Relaxed structures from a DFT study of these cases:
- tetrakis(dimethylamido)molybdenum adsorbed on a full inhibitor layer of acetylacetone (enol) (bound by Hacac → C5H7O2* + ½ H2; 2.7 per nm²) on bare W(110)
- the reaction Mo(NMe2)4 → C8H23MoN4* + H* (by C-H scission; Mo(NMe2)4 = tetrakis(dimethylamido)molybdenum) at a full inhibitor layer of acetylacetone (enol) (bound by Hacac → C5H7O2* + ½ H2; 2.7 per nm²) on bare W(110)
- the reaction [C5H7O2]* + Mo(NMe2)4 → NMe2* + [C5H7O2]Mo(NMe2)3* (Mo(NMe2)4 = tetrakis(dimethylamido)molybdenum) at a full inhibitor layer of acetylacetone (enol) (bound by Hacac → C5H7O2* + ½ H2; 2.7 per nm²) on bare W(110)
- the reaction Mo(NMe2)4 → Mo(NMe2)3* + NMe2* (Mo(NMe2)4 = tetrakis(dimethylamido)molybdenum) at a full inhibitor layer of acetylacetone (enol) (bound by Hacac → C5H7O2* + ½ H2; 2.7 per nm²) on bare W(110)
- tetrakis(dimethylamido)molybdenum adsorbed on a full inhibitor layer of acetylacetone (enol) (bound by Hacac → C5H7O2* + ½ H2; 2.7 per nm²), less one molecule per cell, on bare W(110)
- the reaction Mo(NMe2)4 → C8H23MoN4* + H* (by C-H scission; Mo(NMe2)4 = tetrakis(dimethylamido)molybdenum) at a full inhibitor layer of acetylacetone (enol) (bound by Hacac → C5H7O2* + ½ H2; 2.7 per nm²), less one molecule per cell, on bare W(110)
- the reaction Mo(NMe2)4 → Mo(NMe2)3* + NMe2* (Mo(NMe2)4 = tetrakis(dimethylamido)molybdenum) at a full inhibitor layer of acetylacetone (enol) (bound by Hacac → C5H7O2* + ½ H2; 2.7 per nm²), less one molecule per cell, on bare W(110)
- the reaction [C5H7O2]* + Mo(NMe2)4 → NMe2* + [C5H7O2]Mo(NMe2)3* (Mo(NMe2)4 = tetrakis(dimethylamido)molybdenum) at a full inhibitor layer of acetylacetone (enol) (bound by Hacac → C5H7O2* + ½ H2; 2.7 per nm²), less one molecule per cell, on bare W(110)

They can include metastable forms and reference structures, such as a clean host or a free molecule. Learned potentials proposed many of the starting structures, and made any amorphous part.

A slab (C15H21O6W84), relaxed in r2SCAN+rVV10 with the first 42 atoms held:
126
Lattice="12.9382 0 0 -5.9863 11.47 0 0 0 25" pbc="T T F"
W 3.862 0.273 6
W 11.586 0.819 6
W 6.373 1.365 6
W 1.159 1.912 6
W 8.883 2.458 6
W 3.669 3.004 6
W -1.545 3.55 6
W 6.179 4.096 6
W 0.965 4.643 6
W 8.69 5.189 6
W 3.476 5.735 6
W -1.738 6.281 6
W 5.986 6.827 6
W 0.772 7.374 6
W 8.497 7.92 6
W 3.283 8.466 6
W -1.931 9.012 6
W 5.793 9.558 6
W 0.579 10.104 6
W -4.635 10.651 6
W 3.09 11.197 6
W 0 0 8.235
W 7.724 0.546 8.235
W 2.51 1.092 8.235
W 10.235 1.639 8.235
W 5.021 2.185 8.235
W -0.193 2.731 8.235
W 7.531 3.277 8.235
W 2.317 3.823 8.235
W 10.042 4.37 8.235
W 4.828 4.916 8.235
W -0.386 5.462 8.235
W 7.338 6.008 8.235
W 2.124 6.554 8.235
W -3.09 7.101 8.235
W 4.635 7.647 8.235
W -0.579 8.193 8.235
W 7.145 8.739 8.235
W 1.931 9.285 8.235
W -3.283 9.832 8.235
W 4.441 10.378 8.235
W -0.772 10.924 8.235
W 11.591 0.829 10.449
W 3.648 2.997 10.443
W 8.668 5.197 10.444
W 3.843 0.273 10.463
W 6.373 1.35 10.504
W 1.145 1.878 10.497
W 8.861 2.468 10.46
W -1.536 3.537 10.516
W 6.16 4.079 10.483
W 0.959 4.631 10.476
W 3.474 5.729 10.461
W -1.749 6.257 10.481
W 5.987 6.826 10.469
W 0.775 7.368 10.47
W 8.504 7.925 10.51
W 3.279 8.453 10.452
W -1.918 8.988 10.453
W 5.782 9.568 10.451
W 0.602 10.11 10.485
W -4.643 10.625 10.526
W 3.097 11.196 10.458
W 4.429 10.309 12.546
W 2.551 1.097 12.63
W 7.543 3.289 12.639
W 2.362 3.804 12.6
W 4.827 4.933 12.626
W 7.297 5.97 12.618
W 2.113 6.529 12.622
W 4.597 7.626 12.623
W -0.567 8.13 12.589
W -0.808 10.859 12.641
W 7.835 0.55 12.721
W 10.2 1.597 12.663
W 4.975 2.14 12.741
W -0.115 2.788 12.735
W 9.962 4.379 12.677
W -0.326 5.466 12.675
W -3.128 7.092 12.689
W 7.016 8.72 12.72
W 1.92 9.248 12.703
W -3.158 9.8 12.708
W 6.907 11.4 12.824
O 11.985 1.499 14.139
O 7.303 1.957 14.235
O -3.515 11.21 14.246
O -0.628 4.185 14.302
O -3.563 8.481 14.303
O 1.365 10.67 14.254
C 5.379 0.572 14.743
C 10.691 1.641 14.734
C 5.936 1.932 14.699
C 10.213 3.011 14.732
C -2.002 4.279 14.682
C 8 8.546 14.676
C 0.004 10.725 14.684
C -4.856 11.212 14.715
C 7.434 9.898 14.791
H 9.258 3.085 15.246
H 4.425 0.529 15.262
H 7.893 6.539 15.427
H 0.001 8.704 15.404
H 6.55 9.905 15.421
H 4.633 11.132 15.534
H -1.796 6.213 15.59
H 1.289 1.665 15.666
H 6.099 3.817 15.692
C -0.329 9.699 15.727
C 10.351 0.683 15.826
C -2.173 5.219 15.843
C 7.652 7.557 15.754
C 1.033 0.634 15.923
C 5.763 2.801 15.912
H -1.407 9.665 15.89
H 9.272 0.702 15.985
H 6.585 7.593 15.976
H 9.71 5.307 16.102
H 4.708 2.848 16.188
H 0.033 0.623 16.35
H 1.735 0.275 16.685
H -1.627 4.846 16.718
H 8.22 7.768 16.67
H 0.171 9.931 16.676
H 10.847 0.931 16.772
H 6.333 2.408 16.764
